Relaxed point defects in ScIn2Te4 (Cmmm)

Each is one defect in a periodic cell, named by the atoms that it adds and removes. Nearby atoms may have rearranged, and its site needn't be the most stable one. Unless it was free, the lattice is the bulk crystal's, which may come from another functional.

One interstitial H atom (HIn10Sc5Te20), relaxed in r2SCAN with the lattice free:
36
Lattice="-4.3293 -6.0782 8.5843 8.6587 0 -17.1687 0.0087 0 21.4637" pbc="T T T"
Sc 8.617 -0.047 -12.582
In 6.41 -3.082 -10.728
Te 6.534 -0.047 -10.63
In 6.372 -3.003 -6.437
Te 6.579 -0.047 -6.403
Te 4.269 -3.171 -4.267
Te 2.056 -0.047 -2.228
Te 6.586 -0.047 -2.164
In 2.081 -3.089 -2.144
In 6.41 -3.061 -2.139
Te 4.245 -3.15 0.009
Te 6.535 -0.047 2.036
In 2.042 -3.168 2.147
In 6.42 -3.106 2.139
Te 1.923 -0.047 2.138
H 3.606 -0.047 2.123
Sc 8.604 -0.047 4.009
Te 4.263 -3.14 4.29
Te -0.06 -3 4.317
In 2.08 -3.11 6.446
In 6.408 -3.054 6.432
Te 6.888 -0.047 6.449
Te 2.076 -0.047 6.527
Te 4.286 -3.154 8.579
Te -0.084 -3.021 8.594
Sc -0.016 -0.047 8.65
In 2.09 -3.066 10.723
Te 2.042 -0.047 10.745
Te 4.266 -3.17 12.854
Te -0.066 -3.032 12.875
Sc 0.001 -0.047 12.894
In 2.079 -3.118 15.016
Te 2.066 -0.047 14.997
Sc 0.005 -0.047 17.079
Te -0.044 -3.018 17.163
Te -0.063 -3.002 21.438
